Relaxed structures: amorphous SiO2/HfO2 with an oxide layer of 75% B and 25% Sr

Each slab has the added oxide between SiO2 below and HfO2 above. Learned potentials melted, quenched and relaxed it. DFT then relaxed only its middle, for up to 12 steps.

A slab (B6Hf24O107Si24Sr2), relaxed in r2SCAN:
163
Lattice="10.5 0 0 0 10.5 0 0 0 29" pbc="T T F"
O 0.8 4.905 5.375
O 2.121 7.28 5.359
O 0.813 2.128 5.72
O 10.127 7.461 5.73
O 3.674 9.359 5.664
O 4.831 1.484 5.768
O 3.021 3.514 5.835
Si 0.868 6.426 5.942
O 6.137 9.443 5.999
Si 1.425 3.586 6.123
O 0.05 10.174 6.133
Si 4.831 10.38 6.242
Si 3.241 7.932 6.33
Si 4.372 2.923 6.524
O 5.405 4.219 6.508
O 4.287 6.705 6.515
Si 9.913 8.779 6.683
O 6.742 6.724 6.751
Si 0.687 0.964 6.87
O 8.355 8.876 6.913
Si 6.857 8.357 6.995
Si 5.452 5.758 7.122
O 2.126 0.716 7.613
O 1.055 6.288 7.561
O 1.073 3.748 7.698
O 2.691 8.242 7.848
O 4.603 10.493 7.835
O 10.264 1.556 8.094
O 4.023 2.496 8.067
O 0.096 8.623 8.146
Si 3.498 0.993 8.465
Si 1.317 7.613 8.451
O 6.269 8.581 8.481
O 5.309 5.519 8.729
Si 0.381 2.865 8.853
O 9.584 3.533 9.566
O 7.064 4.13 9.973
O 1.403 7.424 10.03
O 3.362 0.819 10.054
O 1.385 2.476 10.071
Si 6.478 8.707 10.081
Si 5.665 4.898 10.157
O 6.647 10.322 10.419
Si 8.349 3.429 10.611
O 4.511 3.843 10.639
Si 2.001 1.178 10.83
O 2.621 5.27 10.757
O 7.664 7.925 10.794
O 5.089 8.169 10.77
O 9.27 10.323 10.873
O 1.094 10.381 10.854
O 7.932 1.984 11.188
Si 7.832 0.38 11.337
B 3.485 4.387 11.329
Si 1.738 6.524 11.304
O 5.656 5.934 11.4
B 10.432 10.019 11.527
O 0.274 6.016 11.85
B 5.364 7.249 11.757
O 8.804 4.275 11.913
O 2.248 1.6 12.406
O 2.476 7.278 12.49
Si 10.124 4.775 12.644
O 3.291 4.024 12.656
O 10.479 9.447 12.731
Sr 8.679 7.797 12.839
O 0.667 3.585 12.907
O 7.616 10.385 12.914
O 5.302 7.562 13.079
Si 2.154 3.04 13.188
O 9.581 5.416 14.027
Hf 3.538 7.516 14.123
Sr 1.384 0.064 14.371
Si 7.414 0.058 14.519
O 7.115 4.545 14.617
O 2.272 2.686 14.745
O 3.609 9.423 14.757
O 5.895 0.248 14.938
O 8.326 1.197 15.145
O 4.165 5.908 15.065
Si 8.583 4.837 15.185
O 7.954 9.128 15.266
O 1.928 7.571 15.425
O 10.459 8.758 15.6
Hf 5.478 4.724 15.706
O 4.653 2.959 15.78
O 9.209 3.659 16.05
O 8.415 6.186 16.094
Si 3.12 2.636 16.151
B 1.259 8.435 16.167
O 0.401 1.194 16.315
Hf 4.574 10.236 16.256
Si 9.106 9.013 16.418
O 3.093 1.052 16.592
Hf 9.125 1.853 16.842
O 1.647 9.256 17.191
O 2.553 3.574 17.32
B 8.963 6.386 17.318
O 4.678 8.45 17.354
O 5.874 5.335 17.513
O 9.08 7.777 17.559
O 9.148 10.161 17.574
O 6.009 0.165 17.837
O 2.827 6.834 17.842
Hf 1.155 0.575 18.106
B 3.925 7.555 18.088
O 9.386 5.463 18.167
O 10.399 2.336 18.534
O 7.866 2.415 18.575
O 4.797 2.719 18.992
O 2.422 1.462 19.238
Hf 5.861 9.018 19.234
Hf 2.895 3.31 19.275
Hf 9.377 3.839 19.326
O 7.107 7.406 19.306
Hf 6.175 1.482 19.352
Hf 5.988 5.754 19.377
O 4.404 7.463 19.421
Hf 9.402 8.847 19.441
O 0.415 7.503 19.61
Hf 2.07 6.588 19.664
O 1.04 4.787 19.824
O 0.327 10.157 19.765
O 4.008 5.04 19.939
O 7.611 10.051 19.925
O 7.607 4.719 19.972
O 4.636 10.363 19.977
O 2.451 3.484 21.536
O 5.948 3.486 21.538
O 9.45 3.48 21.54
O 2.45 8.732 21.552
O 5.948 8.733 21.552
O 9.449 8.729 21.55
O 2.45 0.758 21.739
O 5.953 0.758 21.741
O 9.451 0.753 21.744
O 2.45 6.01 21.736
O 5.955 6.01 21.741
O 9.452 6.008 21.737
Hf 0.701 4.895 22.022
Hf 4.201 4.898 22.022
Hf 7.703 4.896 22.025
Hf 0.702 10.144 22.035
Hf 4.201 10.145 22.035
Hf 7.699 10.143 22.037
Hf 2.452 2.234 23.121
Hf 5.951 2.234 23.122
Hf 9.452 2.229 23.123
Hf 2.451 7.477 23.131
Hf 5.953 7.479 23.133
Hf 9.453 7.476 23.131
O 0.704 3.524 23.492
O 4.197 3.526 23.492
O 7.697 3.523 23.494
O 0.701 8.771 23.507
O 4.2 8.771 23.507
O 7.696 8.77 23.508
O 0.701 1.086 23.553
O 4.201 1.087 23.552
O 7.701 1.085 23.557
O 0.7 6.33 23.552
O 4.201 6.331 23.551
O 7.706 6.33 23.555

A slab (B6Hf24O107Si24Sr2), relaxed in r2SCAN:
163
Lattice="10.5 0 0 0 10.5 0 0 0 29" pbc="T T F"
O 8.537 1.519 5.362
O 7.627 9.33 5.399
O 7.318 6.586 5.465
O 8.149 4.062 5.637
O 9.685 7.836 5.595
O 0.241 3.421 5.705
O 1.026 5.926 5.869
Si 9.214 2.897 6.022
O 5.529 4.662 6.009
Si 8.112 7.9 6.029
Si 7.677 0.293 6.093
Si 7.079 5.138 6.199
O 2.837 4.144 6.257
Si 0.442 7.311 6.447
O 6.146 0.677 6.527
Si 1.261 4.443 6.506
O 1.574 8.473 6.713
Si 4.309 4.074 6.935
O 4.557 2.524 7.247
O 8.451 0.153 7.511
O 9.367 2.627 7.62
O 7.882 7.853 7.65
Si 5.653 1.527 7.846
O 7.405 5.312 7.791
O 10.353 6.924 7.898
O 3.285 7.091 8.011
O 0.984 4.418 8.126
Si 2.449 8.462 8.097
Si 8.473 1.536 8.38
O 7.002 2.208 8.449
O 4.376 4.827 8.37
O 3.362 9.729 8.445
Si 7.291 6.694 8.639
O 5.745 7.101 8.787
Si 4.351 6.326 8.945
O 5.022 0.874 9.16
O 1.403 8.547 9.318
Si 0.234 7.454 9.41
Si 3.602 0.292 9.603
O 2.358 1.338 9.711
Si 0.699 4.605 9.661
O 8.872 1.091 9.861
O 9.641 4.243 9.919
O 0.94 6.15 10.058
O 7.935 6.293 10.062
O 9.626 8.101 10.364
O 1.74 3.734 10.532
O 3.933 6.32 10.546
Si 1.709 2.18 10.948
Si 8.731 5.157 10.903
O 3.813 10.215 11.108
Si 9.331 1.074 11.4
O 0.219 1.875 11.385
O 7.66 4.262 11.674
O 9.809 5.687 11.997
Si 9.521 8.498 11.965
O 9.616 10.105 11.953
Si 3.678 5.859 12.093
O 5.098 1.804 12.217
Si 3.865 0.756 12.345
O 2.57 1.819 12.274
O 4.46 4.461 12.33
O 8.306 1.816 12.403
O 2.087 5.759 12.471
O 0.479 7.893 12.615
Si 0.577 6.251 12.822
O 8.331 7.942 12.824
Si 7.94 3.292 12.966
Si 5.019 3.165 13.15
O 4.207 6.975 13.204
O 6.514 3.353 13.731
O 3.558 0.076 13.751
O 9.084 3.895 13.887
O 0.708 0.452 14.416
O 4.036 2.854 14.37
O 0.308 5.922 14.39
B 4.492 7.013 14.553
Sr 1.767 8.836 14.622
Hf 2.561 1.591 14.839
Sr 8.047 6.723 14.77
B 10.49 1.433 14.98
O 0.755 2.648 14.965
O 5.499 6.148 15.062
Hf 10.197 4.306 15.524
O 3.869 7.789 15.463
O 9.33 1.42 15.687
O 2.758 0.203 16.244
O 8.409 4.665 16.27
B 5.133 5.816 16.382
O 4.307 4.744 16.541
O 9.811 7.81 16.467
O 2.931 2.716 16.662
B 0.433 7.029 16.801
O 1.652 7.659 16.828
B 4.067 3.444 16.86
O 0.232 5.688 17.084
O 5.464 6.662 17.404
O 4.985 2.731 17.61
O 10.302 3.156 17.585
Hf 3.545 8.049 17.625
O 4.962 9.861 17.635
Hf 9.133 1.359 17.678
O 10.342 10.206 17.711
Hf 3.597 0.912 17.865
O 8.145 6.683 18.131
O 7.766 10.344 18.067
Hf 8.823 4.766 18.232
Hf 8.973 8.6 18.214
O 7.756 2.694 18.401
O 3.156 6.481 18.71
O 2.671 9.541 18.672
O 2.126 1.46 19.129
O 2.539 4.248 19.13
B 3.422 5.256 19.149
Hf 0.935 3.173 19.323
Hf 6.067 3.156 19.297
Hf 6.4 6.699 19.315
Hf 6.119 9.919 19.267
Hf 0.953 10.206 19.366
O 7.196 4.836 19.505
O 7.439 8.419 19.64
O 5.135 1.262 19.697
O 10.107 1.396 19.7
O 4.728 4.931 19.663
O 4.935 8.249 19.672
O 10.222 8.539 19.72
O 10.091 4.631 19.803
O 0.842 3.072 21.438
O 6.09 3.077 21.417
O 0.841 6.576 21.441
O 6.088 6.581 21.42
O 0.842 10.079 21.439
O 6.087 10.088 21.416
O 3.561 3.079 21.621
O 8.815 3.074 21.625
O 3.558 6.58 21.617
O 8.815 6.577 21.628
O 3.558 10.08 21.619
O 8.814 10.076 21.623
Hf 4.678 1.33 21.9
Hf 9.932 1.325 21.92
Hf 4.676 4.83 21.901
Hf 9.93 4.825 21.922
Hf 4.675 8.332 21.898
Hf 9.931 8.328 21.922
Hf 2.097 3.076 23.02
Hf 7.338 3.075 23.006
Hf 2.097 6.578 23.02
Hf 7.338 6.578 23.007
Hf 2.097 10.078 23.021
Hf 7.338 10.079 23.005
O 0.801 1.329 23.397
O 3.246 1.327 23.437
O 6.045 1.334 23.377
O 8.488 1.324 23.439
O 0.8 4.827 23.397
O 3.244 4.829 23.435
O 6.045 4.832 23.374
O 8.484 4.825 23.438
O 0.801 8.329 23.397
O 3.245 8.328 23.436
O 6.045 8.337 23.37
O 8.485 8.328 23.44

A slab (B6Hf24O107Si24Sr2), relaxed in r2SCAN:
163
Lattice="10.5 0 0 0 10.5 0 0 0 29" pbc="T T F"
O 0.289 7.352 5.395
O 8.168 8.371 5.394
O 5.524 9.154 5.525
O 7.539 0.433 5.554
O 8.546 5.795 5.603
O 2.95 8.216 5.6
O 7.878 3.098 5.929
Si 9.219 7.242 5.928
Si 7.068 9.426 5.995
O 3.415 0.221 6.256
O 9.895 1.526 6.322
O 10.325 4.081 6.3
Si 1.636 7.568 6.322
Si 4.06 9.236 6.255
Si 8.265 1.59 6.431
O 1.94 2.366 6.449
Si 8.732 4.411 6.422
Si 0.412 2.685 6.865
O 2.099 6.208 7.094
Si 2.875 1.327 7.3
O 9.375 7.399 7.546
O 1.203 8.597 7.511
O 7.112 9.356 7.627
O 4.313 8.902 7.806
O 4.19 2.051 7.945
O 7.849 1.303 8.009
O 8.316 4.594 7.966
Si 10.303 8.498 8.309
O 9.588 9.929 8.259
O 1.874 0.763 8.49
O 0.317 2.795 8.494
O 5.764 4.244 8.495
O 3.12 4.274 8.52
Si 2.657 5.803 8.569
Si 8.041 10.284 8.595
Si 4.426 3.384 8.848
O 3.954 6.67 9.025
Si 7.218 4.546 9.133
Si 4.027 8.284 9.273
Si 0.945 1.688 9.468
O 1.44 5.752 9.625
O 7.371 5.963 9.94
O 0.06 8.276 9.899
O 2.602 8.697 9.905
O 7.747 9.955 10.135
O 7.507 3.385 10.239
O 10.209 1.112 10.359
O 4.543 3.061 10.405
O 5.105 8.781 10.373
O 1.941 2.352 10.534
Si 1.35 8.459 10.887
Si 0.903 5.674 11.145
O 9.801 5.662 11.065
Si 8.275 6.146 11.286
O 4.745 0.687 11.493
Si 7.976 9.336 11.631
O 8.278 7.726 11.695
Si 4.672 2.267 11.789
O 1.434 7.077 11.779
Si 5.075 9.621 11.786
Si 9.781 1.251 11.92
Si 7.463 3.406 11.862
O 1.395 4.4 12.043
O 1.323 9.633 11.983
Si 1.82 2.822 12.072
O 8.669 2.393 12.319
O 7.717 4.969 12.316
O 9.127 10.298 12.317
O 6.065 2.805 12.446
O 6.578 9.549 12.408
O 0.607 1.876 12.725
O 3.318 2.599 12.673
O 4.015 9.054 12.839
Hf 2.26 9.325 13.736
O 5.896 5.033 14.456
O 3.586 5.582 14.534
O 2.16 7.478 14.555
O 0.433 9.441 14.818
O 7.004 6.997 14.94
O 2.954 0.155 15.027
B 7 5.626 15.036
B 2.453 6.168 14.976
O 8.996 8.237 14.992
B 9.556 9.538 15.01
B 4.68 4.915 15.082
O 8.874 0.115 15.376
Sr 9.857 2.381 15.435
B 7.704 8.014 15.515
O 1.629 2.116 15.602
O 7.991 4.951 15.713
O 1.464 5.698 15.824
B 2.503 1.186 15.927
O 4.6 4.237 16.237
Hf 0.697 7.797 16.23
O 7.209 8.78 16.505
Sr 4.792 9.791 16.71
O 3.129 1.075 17.185
O 2.323 8.111 17.193
O 6.628 0.759 17.517
O 9.828 1.172 17.503
O 10.125 6.42 17.483
O 10.074 8.936 17.471
O 6.472 6.234 17.648
Hf 8.407 10.237 17.608
Hf 8.267 5.12 17.75
O 9.837 3.828 17.931
Hf 1.221 4.95 17.887
O 3.112 5.679 18.004
Hf 4.977 4.805 18.096
O 6.971 3.715 18.367
O 1.625 3.201 18.753
O 4.744 8.475 18.75
O 4.564 3.107 19
Hf 3.03 1.724 19.089
Hf 6.373 1.902 19.114
Hf 10.255 2.111 19.118
Hf 2.943 7.499 19.084
O 8.119 8.782 19.135
Hf 6.458 7.537 19.199
Hf 10.046 7.723 19.21
O 4.754 0.705 19.643
O 8.307 1.094 19.559
O 1.092 6.001 19.571
O 8.322 6.157 19.552
O 1.296 8.514 19.576
O 1.249 0.861 19.653
O 4.902 6.097 19.713
O 3.014 2.011 21.277
O 6.511 2.008 21.275
O 10.014 2.006 21.275
O 3.007 7.259 21.271
O 6.513 7.257 21.273
O 10.016 7.256 21.273
O 3.012 4.733 21.466
O 6.514 4.731 21.467
O 10.013 4.728 21.462
O 3.014 9.985 21.468
O 6.513 9.981 21.465
O 10.013 9.981 21.464
Hf 1.264 0.601 21.758
Hf 4.764 0.602 21.759
Hf 8.264 0.599 21.758
Hf 4.763 5.849 21.755
Hf 8.265 5.848 21.756
Hf 1.262 5.851 21.755
Hf 3.012 3.265 22.859
Hf 6.513 3.264 22.858
Hf 10.013 3.264 22.857
Hf 3.011 8.513 22.855
Hf 6.512 8.514 22.855
Hf 10.013 8.513 22.856
O 1.263 1.973 23.231
O 4.764 1.974 23.232
O 8.262 1.972 23.227
O 1.262 7.222 23.229
O 4.759 7.224 23.222
O 8.265 7.222 23.225
O 1.261 4.415 23.284
O 4.762 4.415 23.285
O 8.264 4.414 23.285
O 1.262 9.664 23.285
O 4.763 9.664 23.285
O 8.262 9.663 23.284

A slab (B6Hf24O107Si24Sr2), relaxed in r2SCAN:
163
Lattice="10.5 0 0 0 10.5 0 0 0 29" pbc="T T F"
O 8.62 4.161 5.303
O 5.714 4.137 5.495
O 0.747 5.16 5.461
O 2.702 7.331 5.588
O 5.277 7.773 5.775
O 3.892 2.138 5.923
O 7.341 6.293 5.912
Si 7.195 4.681 5.973
Si 10.064 4.243 6.122
O 3.81 9.864 6.1
O 3.202 4.806 6.211
Si 2.022 5.938 6.178
Si 4.367 3.67 6.346
Si 3.845 8.242 6.343
O 0.061 2.708 6.472
Si 6.628 7.547 6.628
O 7.486 8.92 6.561
O 9.301 0.423 6.741
Si 3.911 0.792 6.881
Si 8.727 9.537 7.392
O 7.202 4.192 7.511
O 9.757 8.275 7.474
Si 9.943 1.676 7.596
O 9.688 4.899 7.574
O 1.394 6.51 7.56
O 2.667 0.768 7.891
O 5.21 1.019 7.877
O 4.679 3.568 7.935
O 3.847 7.892 7.946
O 6.277 7.185 8.195
Si 0.535 7.675 8.281
Si 8.517 4.153 8.431
O 8.979 2.593 8.547
O 1.433 8.998 8.524
O 0.371 0.977 8.727
O 8.257 10.079 8.842
Si 1.675 0.043 8.928
Si 5.148 2.332 8.863
Si 4.896 7.31 9.053
O 6.544 2.582 9.663
O 8.247 5.006 9.739
O 4.284 5.959 9.726
O 10.485 7.046 9.664
O 4.053 2.236 10.049
O 5.079 8.386 10.259
O 2.319 0.067 10.39
Si 8.449 9.982 10.472
O 10.054 9.925 10.788
O 1.836 5.689 10.918
Si 3.438 5.692 11.11
Si 0.452 6.498 11.106
O 7.874 8.591 11.15
O 7.737 0.785 11.155
Si 7.041 2.247 11.19
Si 8.365 4.978 11.335
Si 4.168 2.677 11.611
O 3.878 4.266 11.735
O 9.869 5.447 11.729
O 8.01 3.444 11.751
Si 4.614 8.322 11.814
Si 2.691 0.203 11.945
O 7.341 6.094 11.936
O 3.724 7.001 12.025
O 5.684 2.304 12.107
O 0.557 7.793 12.082
Si 0.116 9.363 12.218
O 3.929 9.701 12.269
O 3.096 1.714 12.355
Si 7.406 7.659 12.405
O 5.897 8.165 12.808
O 1.402 10.191 12.761
O 9.43 9.659 13.214
O 8.194 7.689 13.829
B 8.93 8.952 14.353
O 3.722 5.665 14.499
O 7.549 1.701 14.777
O 4.279 3.321 14.779
B 3.461 4.378 15.019
O 7.905 9.809 14.96
O 2.905 7.887 15.078
O 10.012 8.519 15.207
B 8.204 0.635 15.319
B 3.531 6.707 15.377
Sr 5.609 8.86 15.466
Hf 5.978 2.611 15.598
O 2.351 4.336 15.823
O 6.472 4.624 15.986
Sr 8.868 6.316 16.043
O 5.33 0.688 16.097
Hf 1.255 8.659 16.077
O 9.143 0.798 16.305
O 4.105 6.576 16.647
O 2.027 10.444 16.666
O 0.99 6.825 16.905
O 6.982 7.306 17.245
O 6.308 2.46 17.59
Hf 2.036 5.187 17.584
Hf 5.717 5.561 17.57
B 2.087 0.794 17.704
O 4.287 9.142 17.726
O 0.307 4.22 17.814
O 0.131 9.058 17.811
O 3.981 4.391 17.964
O 7.307 9.961 18.029
Hf 9.31 0.093 18.124
Hf 5.342 0.336 18.061
O 3.297 1.323 18.23
O 0.893 1.222 18.341
O 7.642 4.844 18.336
B 8.664 5.326 19.095
O 9.094 6.614 19.125
O 2.24 6.697 19.144
Hf 7.186 8.198 19.14
O 8.963 1.791 19.181
Hf 0.264 2.929 19.265
Hf 7.182 2.873 19.331
O 5.511 6.85 19.27
Hf 3.861 8.051 19.325
Hf 3.999 2.958 19.366
Hf 0.535 7.899 19.366
O 5.566 1.58 19.711
O 2.098 3.755 19.736
O 2.06 9.168 19.84
O 9.094 9.211 19.789
O 5.64 4.143 19.855
O 9.169 4.278 19.88
O 5.583 9.345 19.856
O 0.341 2.885 21.468
O 3.839 2.89 21.465
O 7.348 2.885 21.468
O 0.344 8.134 21.476
O 3.843 8.139 21.473
O 7.352 8.133 21.476
O 0.34 0.162 21.671
O 3.841 0.164 21.665
O 7.344 0.16 21.67
O 0.342 5.412 21.669
O 3.844 5.416 21.661
O 7.344 5.413 21.665
Hf 2.093 4.302 21.949
Hf 5.593 4.303 21.948
Hf 9.093 4.3 21.953
Hf 9.093 9.548 21.962
Hf 2.09 9.55 21.958
Hf 5.591 9.551 21.957
Hf 3.84 1.64 23.05
Hf 0.341 1.639 23.056
Hf 7.342 1.637 23.054
Hf 0.344 6.885 23.06
Hf 3.845 6.886 23.055
Hf 7.346 6.884 23.059
O 2.09 2.935 23.424
O 5.59 2.933 23.42
O 9.091 2.933 23.429
O 2.092 8.182 23.432
O 5.595 8.182 23.429
O 9.096 8.18 23.438
O 2.091 0.494 23.48
O 5.589 0.493 23.478
O 9.09 0.492 23.484
O 2.097 5.739 23.477
O 5.593 5.74 23.476
O 9.092 5.738 23.481

A slab (B6Hf24O107Si24Sr2), relaxed in r2SCAN:
163
Lattice="10.5 0 0 0 10.5 0 0 0 29" pbc="T T F"
O 6.755 5.609 5.436
O 3.919 6.022 5.426
O 9.316 6.219 5.443
O 10.026 8.776 5.442
O 8.464 3.611 5.61
O 1.366 6.71 5.609
O 8.96 0.891 5.825
Si 8.218 5.173 6.009
Si 10.4 7.28 6.01
O 2.693 2.35 6.123
Si 5.292 5.45 6.109
O 5.055 3.831 6.177
O 0.951 0.298 6.29
Si 9.948 10.167 6.293
Si 8.991 2.382 6.529
Si 2.692 6.386 6.46
O 4.995 1.237 6.817
Si 4.161 2.634 6.795
O 0.071 2.704 6.802
Si 1.38 1.749 6.888
O 3.12 7.67 7.354
O 5.299 9.043 7.429
O 5.401 6.365 7.476
O 2.547 5.173 7.554
O 8.339 5.241 7.628
O 10.437 7.407 7.641
O 9.418 9.768 7.791
Si 5.199 0.071 7.943
O 8.08 2.36 7.883
Si 4.609 7.704 8.012
O 3.86 3.095 8.317
O 1.715 1.569 8.452
Si 9.597 8.398 8.641
O 6.625 0.3 8.651
O 3.906 0.121 8.922
Si 3.162 4.442 8.881
O 8.208 7.57 8.91
Si 7.274 1.769 9.148
Si 8.342 5.941 9.069
O 6.126 2.851 9.547
Si 2.62 0.844 9.577
O 6.929 5.386 9.649
O 4.732 7.758 9.615
O 1.873 4.149 9.835
O 4.379 4.968 9.824
O 10.473 8.43 9.996
Si 5.849 4.331 10.171
O 9.419 5.585 10.23
O 1.69 10.255 10.302
O 8.287 1.748 10.415
O 2.887 1.951 10.704
Si 1.222 8.874 10.934
Si 1.713 3.035 11.034
O 2.63 8.024 11.045
Si 4.187 8.429 10.96
O 0.253 2.303 11.092
O 4.662 10.025 11.165
Si 9.222 2.274 11.648
O 5.976 4.182 11.802
Si 9.046 5.466 11.831
B 5.564 9.576 12.111
O 9.024 3.843 12.17
O 7.526 5.944 12.171
O 5.17 8.202 12.302
O 2.02 3.661 12.451
O 0.702 8.862 12.454
B 6.664 4.97 12.657
O 9.94 6.554 12.655
O 6.509 10.287 12.709
O 8.825 1.222 12.847
O 8.707 9.023 13.072
B 3.128 3.455 13.255
Si 10.012 8.08 13.261
Si 7.973 10.426 13.483
O 3.51 2.147 13.58
O 3.748 4.548 13.726
O 6.591 4.881 14.027
B 6.66 6.198 14.657
O 5.409 6.686 14.799
O 10.452 8.065 14.825
Sr 3.879 8.501 14.91
O 7.691 0.109 15.032
Si 3.624 2.024 15.217
O 7.775 6.666 15.192
Hf 4.367 5.001 15.535
O 0.014 10.314 15.576
O 4.911 2.92 15.699
O 2.37 3.017 15.662
O 3.42 0.485 15.762
O 2.967 6.413 15.819
B 10.071 8.985 15.764
Sr 7.429 3.113 16.113
B 10.357 0.839 16.457
O 9.166 1.357 16.838
O 9.174 8.665 16.764
O 6.063 5.35 16.999
O 0.932 1.308 17.212
O 8.724 4.979 17.244
Hf 7.723 6.694 17.244
O 6.423 1.273 17.324
O 6.534 8.517 17.308
O 3.715 8.607 17.286
Hf 7.638 10.228 17.338
O 1.251 8.561 17.39
O 1.032 5.091 17.495
Hf 2.131 3.339 17.578
O 3.64 4.642 17.667
Hf 2.394 6.809 17.697
Hf 2.597 10.335 17.73
O 3.405 1.848 18.138
Hf 10 5.014 18.807
O 9.107 6.942 18.791
Hf 5.129 8.5 18.829
Hf 5.234 1.417 18.882
Hf 5.228 5.133 18.86
Hf 10.346 8.556 18.877
O 9.092 10.253 18.859
Hf 10.088 1.591 18.977
O 3.926 6.785 19.035
O 9.052 3.201 19.086
O 3.982 10.193 19.148
O 1.09 3.129 19.326
O 5.986 3.286 19.306
O 6.477 6.723 19.258
O 6.458 10.196 19.319
O 1.179 10.29 19.334
O 1.099 6.844 19.373
O 5.206 1.503 20.995
O 10.456 1.508 20.993
O 5.21 5.004 20.996
O 10.459 5.009 20.994
O 5.211 8.509 20.998
O 10.463 8.501 20.996
O 2.481 1.503 21.189
O 7.73 1.504 21.192
O 2.485 5.004 21.191
O 7.734 5.005 21.19
O 2.489 8.503 21.189
O 7.737 8.502 21.191
Hf 1.367 3.254 21.476
Hf 6.616 3.255 21.479
Hf 1.369 6.754 21.48
Hf 6.62 6.753 21.48
Hf 1.369 10.252 21.476
Hf 6.617 10.252 21.48
Hf 3.952 1.502 22.578
Hf 9.201 1.504 22.577
Hf 3.952 5.001 22.579
Hf 9.204 5.004 22.579
Hf 3.955 8.502 22.581
Hf 9.206 8.503 22.58
O 5.243 3.253 22.948
O 10.494 3.256 22.945
O 5.247 6.751 22.949
O 10.496 10.256 22.944
O 2.803 3.251 23.005
O 8.053 3.255 23.006
O 2.805 6.754 23.009
O 8.057 6.753 23.008
O 10.497 6.753 22.951
O 2.804 10.252 23.005
O 5.247 10.254 22.953
O 8.055 10.252 23.006

A slab (B6Hf24O107Si24Sr2), relaxed in r2SCAN:
163
Lattice="10.5 0 0 0 10.5 0 0 0 29" pbc="T T F"
O 10.09 9.16 5.285
O 9.346 1.275 5.37
O 10.116 6.56 5.355
O 9.196 4.045 5.501
O 2.081 8.043 5.595
Si 0.441 7.893 5.867
O 7.469 5.895 6.035
Si 9.087 5.543 6.146
Si 9.2 10.285 6.061
O 4.703 9.292 6.185
O 7.614 9.796 6.157
Si 9.341 2.633 6.29
O 4.55 5.86 6.342
O 5.853 1.203 6.351
Si 3.198 8.731 6.667
Si 6.062 10.117 6.697
O 5.995 3.833 6.812
Si 6.083 5.442 6.809
O 0.166 2.857 7.192
Si 6.465 2.39 7.295
O 8.076 2.392 7.27
O 2.293 9.936 7.261
Si 3.392 6.002 7.543
O 0.282 7.858 7.508
O 10.027 10.475 7.466
O 1.754 5.787 7.61
O 9.614 5.577 7.723
O 3.493 7.612 7.82
Si 1.002 10.329 8.161
O 6.267 6.156 8.252
Si 0.398 6.431 8.319
O 6.15 9.936 8.313
O 3.85 4.76 8.513
O 1.461 1.271 8.742
Si 0.568 2.601 8.734
O 6.029 2.026 8.812
O 1.428 3.807 9.364
Si 6.134 0.551 9.508
O 9.682 2.316 9.514
O 0.768 9.414 9.452
Si 2.964 4.166 9.758
Si 6.85 6.242 9.807
O 0.314 6.505 9.914
O 8.285 7.035 10.033
O 4.779 0.166 10.334
O 7.605 0.571 10.256
O 7.016 4.694 10.316
O 3.571 2.824 10.418
Si 8.917 1.484 10.669
O 5.832 7.102 10.761
O 3.012 5.34 10.869
Si 9.656 7.07 10.928
Si 0.582 9.77 11.006
O 10.072 0.52 11.319
O 10.25 8.462 11.542
O 2.124 10.048 11.482
O 5.868 2.617 11.597
O 8.397 2.685 11.636
Si 7.099 3.669 11.589
Si 3.75 10.29 11.569
Si 4.285 2.583 11.863
O 4.345 8.909 12.137
O 9.401 6.149 12.25
Si 5.298 7.597 12.22
O 3.881 1.139 12.49
Si 3.33 5.293 12.459
O 3.849 3.798 12.839
O 4.421 6.399 12.843
O 7.031 4.61 12.876
O 1.929 5.618 13.179
O 6.506 8.008 13.239
Si 9.304 6.263 13.854
B 7.367 4.368 14.211
B 1.353 5.077 14.285
O 9.288 7.768 14.405
B 6.438 8.615 14.489
O 0.089 5.559 14.587
O 8.138 5.482 14.683
B 8.933 9.047 14.7
O 7.605 9.395 14.835
O 7.088 3.31 14.909
O 9.962 9.918 14.906
O 1.917 4.167 15.088
O 5.396 8.594 15.311
B 0.071 0.311 15.756
O 1.398 0.506 15.829
O 3.777 6.183 15.933
Sr 7.037 1.307 16.113
O 9.706 1.054 16.567
Hf 3.012 4.581 16.712
Hf 3.908 7.987 16.677
Sr 9.631 5.543 16.941
O 3.608 2.676 17.145
O 3.863 10.003 17.257
Hf 2.54 0.953 17.434
B 10.102 2.109 17.422
O 9.245 3.143 17.462
O 2.011 7.895 17.466
O 1.394 4.902 17.763
O 6.485 2.585 18.061
O 0.764 2.05 18.178
O 6.522 10.387 18.152
O 4.473 4.888 18.358
O 4.72 7.777 18.467
O 8.077 5.111 18.703
O 8.303 8.047 18.675
O 1.393 10.247 18.717
Hf 4.773 2.969 19.034
O 3.862 1.17 19.242
Hf 8.045 3.186 19.216
Hf 4.726 9.818 19.241
Hf 1.411 8.135 19.303
O 8.961 1.202 19.415
Hf 7.93 9.839 19.379
O 10.451 6.584 19.563
Hf 1.206 4.883 19.752
Hf 4.559 6.2 19.854
O 2.539 6.517 19.934
Hf 0.363 0.782 19.98
Hf 8.261 6.553 19.969
O 10.005 3.719 20.227
O 2.902 3.785 20.204
O 3.041 9.038 20.232
O 10.063 9.401 20.206
O 6.309 3.592 20.286
O 6.333 9.264 20.346
O 6.375 6.633 20.38
O 1.146 5.187 21.862
O 4.661 5.184 21.864
O 8.15 5.19 21.865
O 1.151 10.44 21.865
O 4.662 10.434 21.87
O 8.162 10.439 21.867
O 1.151 2.664 22.056
O 4.654 2.658 22.054
O 8.152 2.663 22.058
O 1.156 7.914 22.052
O 4.659 7.911 22.057
O 8.157 7.912 22.062
Hf 2.903 3.777 22.343
Hf 6.403 3.781 22.348
Hf 9.9 3.782 22.346
Hf 2.907 9.03 22.349
Hf 9.907 9.034 22.349
Hf 6.41 9.03 22.351
Hf 1.152 1.197 23.447
Hf 4.655 1.196 23.449
Hf 8.154 1.196 23.449
Hf 1.153 6.447 23.442
Hf 4.656 6.444 23.446
Hf 8.156 6.444 23.45
O 2.903 5.154 23.808
O 6.405 5.154 23.822
O 9.901 5.156 23.818
O 2.904 10.405 23.816
O 6.411 10.406 23.82
O 9.907 10.406 23.823
O 2.903 2.346 23.874
O 6.4 2.347 23.877
O 9.902 2.348 23.876
O 2.904 7.594 23.874
O 6.404 7.596 23.879
O 9.91 7.597 23.876
